Relaxed structures from a DFT study of interstitial H near the interface of pseudomorphic Si0.5Ge0.5 on Si(001)

They can include metastable forms and reference structures, such as a clean host or a free molecule. Learned potentials proposed many of the starting structures, and made any amorphous part.

A periodic cell (Ge60HSi180, net moment 1 μB), relaxed in r2SCAN:
241
Lattice="12.174 0 0 0 12.174 0 0 0 33.1968" pbc="T T T"
Ge 7.902 0.593 0.704
Si 11.581 1.816 0.689
Si 3.036 3.019 0.745
Si 6.666 4.263 0.685
Ge 10.337 5.469 0.682
Ge 1.825 6.668 0.73
Si 5.457 7.962 0.702
Ge 9.108 9.161 0.716
Ge 0.619 10.309 0.715
Si 4.26 11.57 0.739
Ge 0.02 0.02 2.123
Si 3.648 1.206 2.123
Ge 7.246 2.452 2.118
Ge 10.991 3.627 2.11
Si 2.409 4.816 2.122
Ge 6.07 6.108 2.063
Ge 9.781 7.316 2.139
Si 1.223 8.495 2.134
Si 4.888 9.761 2.107
Si 8.476 10.961 2.137
Si 1.859 0.613 3.522
Si 5.442 1.791 3.524
Ge 9.123 3.041 3.528
Si 0.622 4.257 3.528
Ge 4.226 5.475 3.506
Ge 7.896 6.728 3.533
Si 11.632 7.878 3.525
Ge 3.053 9.148 3.516
Si 6.678 10.362 3.518
Ge 10.314 11.555 3.515
Ge 1.223 2.428 4.946
Ge 4.863 3.62 4.945
Si 0.022 6.065 4.893
Si 3.647 7.305 4.905
Si 7.286 8.562 4.9
Ge 10.993 9.7 4.909
Si 2.465 11.003 4.909
Si 6.08 12.172 4.904
Ge 9.724 1.212 4.993
Ge 8.497 4.872 4.967
Si 7.851 0.616 6.327
Ge 10.393 5.477 6.348
Ge 1.844 6.661 6.313
Ge 5.475 7.904 6.29
Ge 9.124 9.088 6.321
Ge 0.645 10.418 6.334
Si 4.267 11.597 6.278
Si 11.576 1.816 6.374
Si 3.038 3.057 6.363
Si 6.687 4.22 6.353
Ge 3.663 1.219 7.738
Si 7.268 2.416 7.714
Si 10.995 3.627 7.723
Si 2.467 4.851 7.744
Ge 6.087 6.053 7.748
Ge 1.208 8.524 7.734
Ge 4.856 9.778 7.696
Ge 8.557 10.987 7.716
Si 0.012 0.04 7.78
Si 9.723 7.28 7.755
Si 1.827 0.626 9.15
Si 5.491 1.865 9.139
Ge 9.134 3.016 9.074
Si 4.252 5.445 9.143
Si 7.926 6.694 9.118
Ge 6.709 10.366 9.138
Si 10.386 11.549 9.133
Ge 0.634 4.241 9.151
Ge 11.532 7.904 9.173
Ge 3.041 9.154 9.171
Ge 9.746 1.184 10.542
Si 4.844 3.643 10.526
Ge 8.523 4.871 10.509
Si 10.923 9.755 10.543
Si 2.417 11.006 10.521
Ge 6.125 0.061 10.558
Si 1.275 2.419 10.563
Si 0.043 6.08 10.553
Ge 3.671 7.266 10.569
Ge 7.321 8.499 10.555
Si 3.065 3.05 11.946
Ge 6.677 4.222 11.944
Ge 10.38 5.495 11.933
Si 9.132 9.185 11.947
Ge 0.598 10.378 11.913
Ge 4.237 11.6 11.928
Si 7.946 0.62 11.996
Ge 11.614 1.808 11.957
Si 1.833 6.641 11.951
Si 5.5 7.885 11.958
Si 3.678 1.254 13.324
Si 2.449 4.852 13.346
Ge 9.702 7.344 13.35
Ge 1.239 8.501 13.306
Ge 4.899 9.73 13.327
Si 8.569 10.982 13.345
Si 7.344 2.424 13.364
Ge 10.972 3.658 13.391
Ge 6.07 6.079 13.399
Si 12.17 12.155 13.371
Ge 1.864 0.602 14.699
Si 0.651 4.278 14.737
Si 10.366 11.561 14.745
Ge 5.496 1.831 14.763
Si 9.114 3.066 14.759
Si 4.226 5.453 14.782
Si 7.918 6.667 14.778
Ge 11.563 7.976 14.76
Ge 3.073 9.081 14.775
Ge 6.744 10.381 14.758
Ge 9.727 1.224 16.144
Ge 1.27 2.456 16.135
Si 8.526 4.86 16.149
Ge 0.047 6.106 16.14
Si 6.091 0.004 16.184
Si 4.881 3.67 16.164
Si 3.669 7.255 16.18
Ge 7.324 8.495 16.18
Si 10.95 9.79 16.176
Ge 2.451 10.951 16.186
Si 11.615 1.794 17.498
Si 6.704 4.276 17.529
Si 10.35 5.52 17.485
Si 7.898 0.596 17.558
Si 3.091 3.055 17.559
Si 1.863 6.707 17.568
Si 5.466 7.896 17.555
Si 9.161 9.141 17.56
Si 0.586 10.357 17.559
Si 4.291 11.569 17.566
Si 11.272 3.755 18.674
Si 12.159 0.003 18.926
Si 3.633 1.209 18.917
Si 7.217 2.414 18.895
Si 2.498 4.886 18.919
Si 6.107 6.087 18.916
Si 9.76 7.304 18.913
Si 1.219 8.53 18.912
Si 4.867 9.729 18.916
Si 8.507 10.949 18.921
H 10.048 3.333 19.632
Si 1.809 0.604 20.277
Si 5.435 1.813 20.294
Si 0.691 4.288 20.283
Si 4.299 5.487 20.295
Si 7.925 6.701 20.27
Si 11.576 7.91 20.279
Si 3.039 9.137 20.28
Si 6.686 10.333 20.286
Si 10.327 11.565 20.278
Si 8.767 2.928 20.548
Si 1.203 2.427 21.638
Si 12.168 6.085 21.642
Si 3.648 7.308 21.642
Si 7.299 8.512 21.648
Si 10.945 9.735 21.638
Si 2.422 10.956 21.644
Si 6.073 12.161 21.644
Si 9.701 1.152 21.712
Si 4.859 3.65 21.656
Si 8.46 4.91 21.708
Si 7.873 0.569 23.049
Si 11.551 1.83 23.007
Si 3.024 3.044 23.006
Si 10.344 5.469 23.009
Si 1.819 6.694 23.004
Si 5.468 7.91 23.011
Si 9.122 9.123 23.007
Si 0.594 10.348 23.002
Si 4.246 11.561 23.007
Si 6.651 4.269 23.051
Si 3.638 1.217 24.365
Si 7.288 2.427 24.38
Si 10.94 3.647 24.375
Si 2.417 4.869 24.369
Si 6.049 6.095 24.401
Si 9.727 7.297 24.368
Si 1.201 8.52 24.363
Si 4.856 9.734 24.369
Si 8.497 10.925 24.398
Si 12.157 12.172 24.365
Si 1.81 0.61 25.724
Si 5.46 1.822 25.735
Si 9.115 3.035 25.737
Si 0.593 4.263 25.731
Si 4.229 5.478 25.748
Si 7.899 6.69 25.735
Si 11.551 7.911 25.73
Si 3.027 9.127 25.725
Si 6.671 10.328 25.748
Si 10.332 11.56 25.733
Si 9.727 1.211 27.096
Si 1.205 2.436 27.089
Si 4.854 3.648 27.095
Si 8.507 4.862 27.094
Si 12.158 6.088 27.094
Si 3.624 7.305 27.097
Si 7.286 8.506 27.102
Si 10.943 9.736 27.093
Si 2.421 10.957 27.082
Si 6.07 12.168 27.091
Si 7.895 0.603 28.45
Si 0.6 10.35 28.446
Si 4.244 11.561 28.447
Si 11.557 1.824 28.451
Si 3.03 3.042 28.453
Si 6.682 4.252 28.455
Si 10.333 5.474 28.453
Si 1.805 6.7 28.46
Si 5.457 7.897 28.452
Si 9.113 9.128 28.454
Si 0.001 0.001 29.81
Si 3.638 1.214 29.81
Si 7.288 2.424 29.817
Si 10.949 3.648 29.813
Si 2.427 4.871 29.812
Si 6.066 6.074 29.814
Si 9.719 7.3 29.812
Si 1.204 8.531 29.814
Si 4.856 9.73 29.799
Si 8.508 10.957 29.814
Si 1.826 0.602 31.183
Si 5.455 1.823 31.178
Si 9.121 3.033 31.168
Si 0.608 4.251 31.169
Si 4.248 5.473 31.185
Si 7.888 6.692 31.171
Si 11.548 7.916 31.161
Si 3.038 9.13 31.17
Si 6.674 10.345 31.163
Si 10.345 11.57 31.16
Si 9.759 1.218 32.529
Si 1.228 2.432 32.544
Si 8.479 4.852 32.516
Si 12.172 6.088 32.499
Si 3.66 7.315 32.534
Si 7.27 8.52 32.523
Si 10.946 9.745 32.511
Si 2.464 10.955 32.541
Si 6.049 12.161 32.525
Si 4.838 3.643 32.55

A periodic cell (Ge60HSi180, charge -1), relaxed in r2SCAN:
241
Lattice="12.174 0 0 0 12.174 0 0 0 33.1968" pbc="T T T"
Ge 7.907 0.6 0.699
Si 11.587 1.823 0.684
Si 3.042 3.027 0.739
Si 6.672 4.27 0.68
Ge 10.342 5.476 0.677
Ge 1.831 6.675 0.725
Si 5.463 7.969 0.697
Ge 9.114 9.167 0.71
Ge 0.625 10.315 0.709
Si 4.266 11.577 0.734
Ge 0.022 0.025 2.119
Si 3.65 1.212 2.12
Ge 7.248 2.457 2.115
Ge 10.993 3.633 2.107
Si 2.412 4.821 2.119
Ge 6.072 6.114 2.061
Ge 9.783 7.321 2.137
Si 1.225 8.501 2.131
Si 4.89 9.767 2.104
Si 8.478 10.966 2.133
Si 1.86 0.618 3.52
Si 5.443 1.796 3.523
Ge 9.124 3.046 3.527
Si 0.623 4.262 3.526
Ge 4.227 5.48 3.506
Ge 7.896 6.734 3.533
Si 11.632 7.884 3.524
Ge 3.054 9.153 3.515
Si 6.68 10.367 3.517
Ge 10.315 11.56 3.514
Si 6.078 0.002 4.905
Ge 1.22 2.431 4.947
Ge 4.86 3.623 4.947
Si 0.021 6.069 4.893
Si 3.645 7.309 4.906
Si 7.283 8.567 4.901
Ge 10.99 9.705 4.911
Si 2.463 11.007 4.909
Ge 9.721 1.215 4.995
Ge 8.494 4.877 4.968
Si 7.847 0.62 6.331
Ge 10.391 5.481 6.349
Ge 1.841 6.664 6.315
Ge 5.471 7.907 6.293
Ge 9.119 9.094 6.326
Ge 0.642 10.422 6.337
Si 4.263 11.6 6.28
Si 11.572 1.819 6.377
Si 3.034 3.058 6.366
Si 6.683 4.223 6.356
Ge 3.654 1.218 7.745
Si 7.261 2.418 7.719
Si 10.987 3.629 7.727
Si 2.46 4.853 7.748
Ge 1.202 8.527 7.739
Ge 4.851 9.781 7.702
Ge 8.547 10.991 7.725
Si 0.005 0.041 7.785
Ge 6.08 6.055 7.753
Si 9.719 7.282 7.757
Si 5.482 1.865 9.145
Ge 9.127 3.018 9.081
Si 4.243 5.445 9.149
Si 7.921 6.694 9.121
Si 10.378 11.552 9.142
Si 1.817 0.623 9.16
Ge 0.625 4.242 9.155
Ge 11.525 7.906 9.18
Ge 3.035 9.156 9.177
Ge 6.699 10.37 9.151
Si 4.832 3.641 10.532
Ge 8.514 4.873 10.518
Si 2.403 11.001 10.534
Ge 6.106 0.064 10.575
Ge 9.736 1.185 10.553
Si 1.261 2.42 10.569
Si 0.033 6.079 10.56
Ge 3.661 7.266 10.576
Ge 7.315 8.496 10.56
Si 10.915 9.756 10.553
Ge 6.665 4.218 11.949
Ge 10.372 5.492 11.944
Ge 0.587 10.368 11.934
Ge 4.214 11.605 11.949
Si 7.933 0.619 12.008
Ge 11.603 1.808 11.97
Si 3.049 3.051 11.953
Si 1.822 6.642 11.961
Si 5.494 7.882 11.96
Si 9.124 9.182 11.956
Si 3.641 1.261 13.348
Ge 1.217 8.486 13.336
Ge 4.893 9.725 13.329
Si 7.332 2.424 13.376
Ge 10.959 3.657 13.409
Si 2.435 4.853 13.357
Ge 6.058 6.074 13.402
Ge 9.694 7.341 13.362
Si 8.558 10.978 13.354
Si 12.161 12.154 13.385
Ge 1.825 0.626 14.743
Ge 5.473 1.833 14.765
Si 9.103 3.056 14.776
Si 0.643 4.275 14.754
Si 4.215 5.452 14.789
Si 7.906 6.655 14.78
Ge 11.542 7.95 14.803
Ge 3.07 9.077 14.778
Ge 6.73 10.383 14.766
Si 10.355 11.558 14.75
Si 6.086 0.016 16.186
Ge 9.725 1.21 16.159
Ge 1.197 2.47 16.195
Si 4.866 3.671 16.173
Si 8.52 4.86 16.166
Ge 0.01 6.066 16.188
Si 3.652 7.251 16.191
Ge 7.311 8.485 16.174
Si 10.941 9.789 16.189
Ge 2.449 10.948 16.182
Si 6.693 4.265 17.537
Si 7.893 0.595 17.565
Si 11.54 1.812 17.596
Si 3.073 3.052 17.559
Si 10.328 5.451 17.564
Si 1.845 6.691 17.581
Si 5.454 7.894 17.56
Si 9.144 9.118 17.559
Si 0.603 10.336 17.557
Si 4.289 11.572 17.563
Si 3.678 1.227 18.92
Si 7.313 2.44 18.91
Si 10.947 3.644 18.937
Si 2.448 4.862 18.932
Si 6.092 6.083 18.919
Si 9.753 7.297 18.917
Si 1.2 8.513 18.924
Si 4.854 9.73 18.918
Si 8.465 10.917 18.893
Si 0.07 12.17 18.901
H 9.842 0.97 19.091
Si 10.26 11.826 20.086
Si 1.859 0.609 20.28
Si 5.493 1.843 20.279
Si 9.124 3.045 20.291
Si 0.606 4.271 20.279
Si 4.269 5.48 20.289
Si 7.914 6.713 20.277
Si 11.548 7.947 20.301
Si 3.026 9.138 20.277
Si 6.676 10.327 20.284
Si 10.91 9.861 21.546
Si 6.091 0.004 21.634
Si 1.212 2.436 21.635
Si 8.517 4.886 21.633
Si 12.169 6.104 21.634
Si 3.651 7.313 21.638
Si 9.721 1.259 21.697
Si 4.873 3.656 21.65
Si 7.309 8.526 21.652
Si 2.43 10.958 21.651
Si 7.904 0.609 23.023
Si 11.567 1.837 23.021
Si 3.037 3.049 22.997
Si 6.699 4.273 23.005
Si 10.344 5.492 22.996
Si 1.82 6.708 22.997
Si 5.479 7.916 23.002
Si 9.162 9.151 22.971
Si 0.567 10.35 22.964
Si 4.264 11.569 22.997
Si 9.737 7.325 24.348
Si 1.207 8.546 24.343
Si 3.649 1.223 24.357
Si 7.296 2.442 24.366
Si 10.959 3.671 24.364
Si 2.431 4.88 24.357
Si 6.083 6.091 24.367
Si 4.871 9.744 24.36
Si 8.522 10.947 24.359
Si 0.001 12.17 24.355
Si 1.823 0.614 25.716
Si 5.471 1.835 25.722
Si 9.131 3.049 25.719
Si 0.607 4.279 25.724
Si 4.255 5.483 25.722
Si 7.918 6.702 25.716
Si 11.563 7.925 25.713
Si 3.036 9.138 25.709
Si 6.697 10.346 25.721
Si 10.345 11.571 25.717
Si 6.085 0.003 27.075
Si 9.739 1.222 27.081
Si 1.216 2.445 27.076
Si 4.864 3.657 27.085
Si 8.52 4.873 27.081
Si 12.172 6.104 27.084
Si 3.645 7.313 27.074
Si 7.302 8.521 27.082
Si 10.954 9.747 27.081
Si 2.436 10.964 27.074
Si 7.908 0.613 28.438
Si 11.568 1.833 28.439
Si 3.04 3.051 28.443
Si 6.694 4.261 28.443
Si 10.346 5.484 28.442
Si 1.824 6.71 28.444
Si 5.472 7.91 28.435
Si 9.126 9.137 28.443
Si 0.611 10.359 28.435
Si 4.259 11.57 28.436
Si 0.011 0.01 29.801
Si 3.649 1.222 29.8
Si 7.297 2.433 29.807
Si 10.959 3.657 29.803
Si 2.436 4.881 29.802
Si 6.077 6.086 29.8
Si 9.729 7.308 29.802
Si 1.217 8.539 29.802
Si 4.867 9.739 29.789
Si 8.518 10.966 29.803
Si 1.835 0.61 31.174
Si 5.464 1.831 31.17
Si 9.13 3.042 31.159
Si 0.617 4.26 31.161
Si 4.258 5.483 31.174
Si 7.897 6.7 31.162
Si 11.56 7.923 31.151
Si 3.049 9.139 31.162
Si 6.684 10.353 31.155
Si 10.354 11.578 31.152
Si 9.765 1.225 32.523
Si 1.235 2.439 32.537
Si 4.845 3.651 32.543
Si 8.485 4.859 32.509
Si 0.004 6.096 32.493
Si 3.667 7.323 32.527
Si 7.277 8.527 32.517
Si 10.954 9.751 32.503
Si 2.471 10.963 32.534
Si 6.055 12.168 32.519

A periodic cell (Ge60HSi180, charge +1), relaxed in HSE06:
241
Lattice="12.174 0 0 0 12.174 0 0 0 33.1968" pbc="T T T"
Ge 7.907 0.597 0.693
Si 11.59 1.818 0.677
Si 3.043 3.022 0.734
Si 6.671 4.266 0.673
Ge 10.343 5.472 0.669
Ge 1.833 6.67 0.718
Si 5.463 7.969 0.689
Ge 9.114 9.164 0.704
Ge 0.627 10.31 0.703
Si 4.267 11.573 0.729
Ge 0.024 0.022 2.112
Si 3.652 1.208 2.112
Ge 7.247 2.454 2.109
Ge 10.996 3.628 2.099
Si 2.412 4.815 2.112
Ge 6.072 6.112 2.051
Ge 9.785 7.319 2.13
Si 1.227 8.497 2.125
Si 4.892 9.766 2.096
Si 8.476 10.963 2.127
Si 1.863 0.619 3.512
Si 5.441 1.793 3.516
Ge 9.124 3.045 3.52
Si 0.625 4.26 3.518
Ge 4.227 5.478 3.497
Ge 7.895 6.734 3.524
Si 11.636 7.882 3.516
Ge 3.056 9.154 3.506
Si 6.678 10.368 3.509
Ge 10.315 11.56 3.506
Si 6.077 0.002 4.896
Ge 1.221 2.431 4.94
Ge 4.858 3.622 4.939
Si 0.022 6.068 4.883
Si 3.644 7.309 4.895
Si 7.282 8.569 4.891
Ge 10.992 9.704 4.901
Si 2.466 11.011 4.899
Ge 9.721 1.216 4.989
Ge 8.492 4.878 4.961
Si 7.843 0.623 6.322
Si 6.681 4.223 6.349
Ge 10.39 5.484 6.339
Ge 1.841 6.665 6.305
Ge 5.47 7.909 6.282
Ge 9.119 9.095 6.314
Ge 0.644 10.43 6.326
Si 4.264 11.604 6.27
Si 11.573 1.821 6.37
Si 3.033 3.062 6.36
Ge 3.654 1.221 7.737
Si 7.257 2.419 7.71
Si 10.988 3.633 7.715
Si 2.46 4.856 7.74
Ge 6.078 6.057 7.744
Si 9.717 7.286 7.749
Ge 1.201 8.533 7.725
Ge 4.848 9.785 7.691
Ge 8.548 10.995 7.714
Si 0.006 0.047 7.779
Si 5.48 1.874 9.137
Ge 9.125 3.022 9.065
Ge 0.623 4.247 9.146
Si 4.241 5.45 9.142
Si 7.918 6.702 9.111
Ge 6.697 10.377 9.139
Si 10.379 11.556 9.13
Si 1.817 0.628 9.152
Ge 11.524 7.915 9.167
Ge 3.031 9.16 9.17
Ge 9.736 1.19 10.538
Si 4.827 3.649 10.524
Ge 8.514 4.88 10.501
Si 0.038 6.091 10.545
Si 10.912 9.763 10.542
Si 2.399 11.007 10.526
Ge 6.105 0.072 10.565
Si 1.259 2.425 10.558
Ge 3.658 7.27 10.572
Ge 7.31 8.505 10.552
Si 3.041 3.065 11.939
Ge 6.663 4.235 11.936
Ge 10.371 5.514 11.921
Si 9.122 9.193 11.943
Ge 0.582 10.373 11.925
Ge 4.213 11.612 11.939
Si 7.933 0.631 11.994
Ge 11.601 1.812 11.96
Si 1.819 6.644 11.958
Si 5.491 7.889 11.957
Si 3.623 1.273 13.324
Ge 1.217 8.493 13.329
Ge 4.882 9.732 13.328
Si 8.559 10.991 13.337
Si 7.331 2.437 13.355
Ge 10.971 3.681 13.379
Si 2.431 4.856 13.354
Ge 6.055 6.084 13.404
Ge 9.691 7.355 13.352
Si 12.157 12.158 13.38
Ge 1.824 0.622 14.74
Ge 5.453 1.874 14.73
Si 9.103 3.111 14.734
Ge 6.741 10.382 14.75
Si 10.351 11.551 14.742
Si 0.637 4.282 14.754
Si 4.207 5.463 14.784
Si 7.907 6.677 14.778
Ge 11.541 7.953 14.794
Ge 3.063 9.079 14.786
Si 6.01 0.016 16.125
Ge 9.777 1.268 16.093
Ge 1.219 2.472 16.188
Si 4.851 3.687 16.171
Si 8.515 4.881 16.16
Ge 0.014 6.075 16.19
Si 3.649 7.254 16.193
Ge 7.301 8.5 16.189
Si 10.956 9.794 16.188
Ge 2.444 10.952 16.196
Si 7.78 0.922 17.325
Si 6.675 4.317 17.521
Si 9.185 9.058 17.548
Si 11.561 1.833 17.587
Si 3.074 3.064 17.573
Si 10.332 5.435 17.554
Si 1.849 6.695 17.586
Si 5.446 7.897 17.566
Si 0.591 10.345 17.575
Si 4.279 11.58 17.587
H 8.196 11.85 18.221
Si 3.653 1.231 18.929
Si 7.268 2.525 18.941
Si 10.952 3.645 18.939
Si 2.446 4.87 18.942
Si 6.079 6.101 18.934
Si 9.766 7.252 18.935
Si 1.218 8.52 18.929
Si 4.862 9.729 18.919
Si 0.005 12.171 18.925
Si 8.623 10.648 19.162
Si 1.828 0.611 20.289
Si 5.469 1.827 20.295
Si 9.132 3.04 20.293
Si 0.613 4.255 20.291
Si 4.266 5.473 20.302
Si 7.918 6.683 20.287
Si 11.581 7.89 20.296
Si 3.04 9.134 20.292
Si 6.647 10.293 20.352
Si 10.409 11.563 20.355
Si 6.094 0.004 21.658
Si 9.725 1.218 21.668
Si 1.216 2.432 21.651
Si 4.872 3.65 21.665
Si 8.521 4.862 21.658
Si 0.009 6.073 21.661
Si 3.654 7.303 21.652
Si 7.307 8.476 21.691
Si 10.98 9.703 21.682
Si 2.437 10.958 21.651
Si 7.912 0.598 23.028
Si 11.566 1.824 23.013
Si 3.041 3.038 23.013
Si 6.698 4.253 23.02
Si 10.351 5.47 23.013
Si 1.833 6.689 23.016
Si 5.468 7.892 23.032
Si 9.136 9.117 23.028
Si 0.627 10.339 23.028
Si 4.261 11.564 23.011
Si 3.653 1.214 24.371
Si 7.306 2.429 24.379
Si 10.957 3.647 24.375
Si 2.438 4.863 24.374
Si 6.086 6.071 24.387
Si 9.744 7.29 24.381
Si 1.226 8.511 24.381
Si 4.872 9.736 24.371
Si 8.524 10.946 24.381
Si 12.171 12.17 24.372
Si 1.826 0.608 25.727
Si 5.478 1.819 25.731
Si 9.134 3.035 25.735
Si 0.61 4.26 25.731
Si 4.26 5.465 25.738
Si 7.916 6.685 25.737
Si 11.569 7.908 25.736
Si 3.05 9.126 25.732
Si 6.695 10.339 25.733
Si 10.349 11.56 25.735
Si 9.741 1.212 27.095
Si 1.22 2.435 27.087
Si 4.872 3.641 27.094
Si 8.524 4.859 27.095
Si 0.002 6.083 27.095
Si 3.653 7.297 27.087
Si 7.305 8.513 27.091
Si 10.957 9.735 27.093
Si 2.436 10.955 27.083
Si 6.086 12.167 27.087
Si 7.909 0.603 28.446
Si 11.571 1.824 28.447
Si 3.045 3.041 28.448
Si 1.828 6.697 28.45
Si 5.477 7.901 28.443
Si 9.127 9.128 28.45
Si 0.613 10.35 28.442
Si 4.259 11.562 28.442
Si 6.697 4.249 28.452
Si 10.349 5.472 28.451
Si 0.014 0 29.804
Si 3.651 1.213 29.803
Si 7.3 2.423 29.813
Si 10.962 3.646 29.808
Si 2.442 4.871 29.805
Si 6.082 6.076 29.804
Si 9.731 7.299 29.804
Si 1.22 8.529 29.802
Si 4.868 9.73 29.791
Si 8.519 10.957 29.807
Si 11.561 7.917 31.148
Si 1.838 0.603 31.174
Si 5.465 1.825 31.17
Si 9.132 3.033 31.16
Si 0.622 4.252 31.16
Si 4.261 5.477 31.174
Si 7.899 6.693 31.162
Si 3.05 9.132 31.159
Si 6.683 10.346 31.154
Si 10.356 11.571 31.15
Si 9.768 1.219 32.519
Si 1.238 2.433 32.533
Si 4.845 3.645 32.539
Si 8.485 4.852 32.504
Si 0.007 6.09 32.486
Si 3.669 7.318 32.522
Si 7.277 8.521 32.512
Si 10.955 9.745 32.497
Si 2.475 10.956 32.53
Si 6.055 12.161 32.515
